Relaxed crystal structures

PrGeBO5 (P31), relaxed in r2SCAN+rVV10:
{"group": "P3_1", "cell": {"a": 6.959, "c": 6.788}, "sites": [["Pr", "3a", 0.002, 0.4157, 0], ["Ge", "3a", 0.424, 0.0077, 0.1678], ["B", "3a", 0.0165, 0.8994, 0.9707], ["O", "3a", 0.0194, 0.0647, 0.1028], ["O", "3a", 0.1366, 0.6136, 0.6768], ["O", "3a", 0.1571, 0.3518, 0.3453], ["O", "3a", 0.3266, 0.1417, 0.3289], ["O", "3a", 0.5495, 0.3894, 0.6525]]}

LiPbP3O9 (P-1), relaxed in r2SCAN+rVV10:
{"group": "P-1", "cell": {"a": 6.777, "b": 7.204, "c": 7.328, "alpha": 84.1, "beta": 78.89, "gamma": 82.25}, "sites": [["Li", "2i", 0.0467, 0.1677, 0.1609], ["Pb", "2i", 0.4755, 0.7708, 0.8467], ["P", "2i", 0.0855, 0.6124, 0.2198], ["P", "2i", 0.2637, 0.845, 0.4444], ["P", "2i", 0.3481, 0.2815, 0.7687], ["O", "2i", 0.1262, 0.7485, 0.0523], ["O", "2i", 0.1417, 0.4078, 0.2023], ["O", "2i", 0.1509, 0.3531, 0.6863], ["O", "2i", 0.1787, 0.6665, 0.3894], ["O", "2i", 0.1996, 0.8574, 0.6492], ["O", "2i", 0.2331, 0.0104, 0.3105], ["O", "2i", 0.3184, 0.1159, 0.9088], ["O", "2i", 0.4348, 0.4352, 0.8378], ["O", "2i", 0.4936, 0.2216, 0.5783]]}

NaH3Se2O6 (P21/c), relaxed in r2SCAN+rVV10:
{"group": "P2_1/c", "cell": {"a": 4.341, "b": 6.108, "c": 10.985, "beta": 109.82}, "sites": [["Na", "2a", 0, 0, 0], ["H", "2c", 0, 0, 0.5], ["H", "4e", 0.2001, 0.0638, 0.8123], ["Se", "4e", 0.3127, 0.6314, 0.8451], ["O", "4e", 0.03, 0.1846, 0.7979], ["O", "4e", 0.1296, 0.6454, 0.9612], ["O", "4e", 0.468, 0.6175, 0.3591]]}

KScH2As2O8 (C2/c), relaxed in r2SCAN+rVV10:
{"group": "C2/c", "cell": {"a": 8.266, "b": 10.592, "c": 9.156, "beta": 109.79}, "sites": [["K", "4c", 0.25, 0.25, 0], ["Sc", "4e", 0, 0.1376, 0.25], ["H", "8f", 0.1768, 0.4849, 0.5415], ["As", "8f", 0.225, 0.098, 0.6405], ["O", "8f", 0.0493, 0.1339, 0.4899], ["O", "8f", 0.1312, 0.4834, 0.4261], ["O", "8f", 0.1862, 0.0052, 0.7736], ["O", "8f", 0.1864, 0.2704, 0.267]]}

Sr3ErRhO6 (R-3c), relaxed in r2SCAN+rVV10:
{"group": "R-3c", "cell": {"a": 9.716, "c": 11.232}, "sites": [["Sr", "18e", 0.3699, 0, 0.25], ["Er", "6a", 0, 0, 0.25], ["Rh", "6b", 0, 0, 0], ["O", "36f", 0.0222, 0.1785, 0.3864]]}

Na4SnO4 (P-1), relaxed in r2SCAN+rVV10:
{"group": "P-1", "cell": {"a": 5.833, "b": 5.845, "c": 8.776, "alpha": 82.1, "beta": 71.17, "gamma": 68.54}, "sites": [["Na", "2i", 0.0205, 0.2646, 0.4351], ["Na", "2i", 0.1115, 0.7219, 0.196], ["Na", "2i", 0.2545, 0.2437, 0.0079], ["Na", "2i", 0.4394, 0.2477, 0.5968], ["Sn", "2i", 0.3406, 0.7209, 0.7648], ["O", "2i", 0.1231, 0.5164, 0.8046], ["O", "2i", 0.201, 0.9867, 0.6192], ["O", "2i", 0.3216, 0.4812, 0.3726], ["O", "2i", 0.3505, 0.8406, 0.9578]]}

Na4SnO4 (P-1), relaxed in PBE0:
{"group": "P-1", "cell": {"a": 5.878, "b": 5.89, "c": 8.836, "alpha": 82.46, "beta": 71.18, "gamma": 68.5}, "sites": [["Na", "2i", 0.0178, 0.264, 0.4374], ["Na", "2i", 0.1123, 0.718, 0.1951], ["Na", "2i", 0.2562, 0.2421, 0.0071], ["Na", "2i", 0.4351, 0.2494, 0.5951], ["Sn", "2i", 0.3401, 0.7217, 0.7653], ["O", "2i", 0.1269, 0.5183, 0.8048], ["O", "2i", 0.2019, 0.9844, 0.622], ["O", "2i", 0.3232, 0.4765, 0.3704], ["O", "2i", 0.3502, 0.8388, 0.957]]}
